Relaxed crystal structures

LaCeSi2 (Pmc21), relaxed in r2SCAN:
{"group": "Pmc2_1", "cell": {"a": 3.996, "b": 6.016, "c": 8.392}, "sites": [["La", "2a", 0, 0.1343, 0], ["Ce", "2b", 0.5, 0.3637, 0.3613], ["Si", "2a", 0, 0.3713, 0.649], ["Si", "2b", 0.5, 0.1408, 0.7102]]}

CeMgHg2 (Fm-3m), relaxed in r2SCAN:
{"group": "Fm-3m", "cell": {"a": 7.343}, "sites": [["Ce", "4a", 0, 0, 0], ["Mg", "4b", 0.5, 0.5, 0.5], ["Hg", "8c", 0.25, 0.25, 0.25]]}

CeNiAl2 (Cmcm), relaxed in r2SCAN:
{"group": "Cmcm", "cell": {"a": 4.068, "b": 10.895, "c": 6.879}, "sites": [["Ce", "4c", 0, 0.0505, 0.25], ["Ni", "4c", 0, 0.7812, 0.25], ["Al", "8f", 0, 0.3275, 0.0579]]}

CaCeHg2 (Fm-3m), relaxed in r2SCAN:
{"group": "Fm-3m", "cell": {"a": 7.595}, "sites": [["Ca", "4a", 0, 0, 0], ["Ce", "4b", 0.5, 0.5, 0.5], ["Hg", "8c", 0.25, 0.25, 0.25]]}

CeHg2Cd (Fm-3m), relaxed in r2SCAN:
{"group": "Fm-3m", "cell": {"a": 7.34}, "sites": [["Ce", "4a", 0, 0, 0], ["Hg", "8c", 0.25, 0.25, 0.25], ["Cd", "4b", 0.5, 0.5, 0.5]]}
